Relaxed surfaces of Fe2Ir3 (R-3m)

Miller indices refer to the conventional cell with roughly a = 2.7 Å, c = 32.1 Å. A slab's termination, or an adsorbate's site, needn't be the most stable one. Unless it was free, the lattice is the bulk crystal's, which may come from another functional.

A (0001) slab (2 Fe and 3 Ir atoms), relaxed in RPBE:
5
Lattice="2.7138 0 0 -1.3569 2.3502 0 0 0 22.8466" pbc="T T F"
Ir 0 0 7.204
Fe 1.357 0.783 9.269
Ir 0 1.567 11.423
Fe 0 0 13.577
Ir 1.357 0.783 15.643

A (0001) slab with H added as an adsorbate (8 Fe, 1 H and 12 Ir atoms, net moment 0.4 μB), relaxed in RPBE with the first 12 atoms held:
21
Lattice="5.4276 0 0 -2.7138 4.7004 0 0 0 22.8466" pbc="T T F"
Ir 0 0 5.954
Ir 2.714 0 5.954
Ir -1.357 2.35 5.954
Ir 1.357 2.35 5.954
Fe 1.357 0.783 8.019
Fe 4.071 0.783 8.019
Fe 0 3.134 8.019
Fe 2.714 3.134 8.019
Ir 0 1.567 10.173
Ir 2.714 1.567 10.173
Ir -1.357 3.917 10.173
Ir 1.357 3.917 10.173
Fe 0 0 12.331
Fe -1.352 2.353 12.307
Fe 1.352 2.353 12.307
Fe 0 4.695 12.307
Ir 1.396 0.806 14.406
Ir 4.031 0.806 14.406
Ir 0 3.134 14.351
Ir 2.714 3.088 14.406
H 0 0 15.349

A (0001) slab with H added as an adsorbate (8 Fe, 1 H and 12 Ir atoms, net moment 0.5 μB), relaxed in RPBE with the first 12 atoms held:
21
Lattice="5.4276 0 0 -2.7138 4.7004 0 0 0 22.8466" pbc="T T F"
Ir 0 0 5.954
Ir 2.714 0 5.954
Ir -1.357 2.35 5.954
Ir 1.357 2.35 5.954
Fe 1.357 0.783 8.019
Fe 4.071 0.783 8.019
Fe 0 3.134 8.019
Fe 2.714 3.134 8.019
Ir 0 1.567 10.173
Ir 2.714 1.567 10.173
Ir -1.357 3.917 10.173
Ir 1.357 3.917 10.173
Fe 0 0.019 12.327
Fe 2.714 0 12.281
Fe -1.34 2.341 12.327
Fe 1.34 2.341 12.327
Ir 1.391 0.764 14.408
Ir 4.037 0.764 14.408
Ir 2.714 3.134 14.353
Ir 0 3.173 14.408
H 0 1.567 15.369

A (01-15) slab (10 Fe and 15 Ir atoms), relaxed in r2SCAN:
25
Lattice="2.6965 0 0 1.3483 11.4135 0 0 0 23.1558" pbc="T T F"
Fe 2.697 10.5 7.132
Ir 2.697 1.341 7.24
Fe 2.697 5.955 7.204
Ir 1.348 3.672 7.255
Ir 1.348 8.252 7.266
Ir 1.348 0.493 9.341
Fe 1.348 5.22 9.339
Ir 2.697 3.022 9.432
Ir 2.697 7.452 9.39
Fe 1.348 9.714 9.353
Ir 1.348 2.141 11.595
Fe 2.697 4.379 11.592
Ir 1.348 6.635 11.578
Fe 2.697 8.891 11.564
Ir 1.348 11.129 11.561
Ir 2.697 10.249 13.724
Ir 2.697 1.364 13.815
Fe 1.348 3.557 13.803
Ir 2.697 5.819 13.766
Fe 1.348 8.05 13.817
Ir 1.348 0.517 15.915
Ir 1.348 5.02 15.89
Ir 1.348 9.599 15.901
Fe 2.697 2.772 16.023
Fe 2.697 7.316 15.952
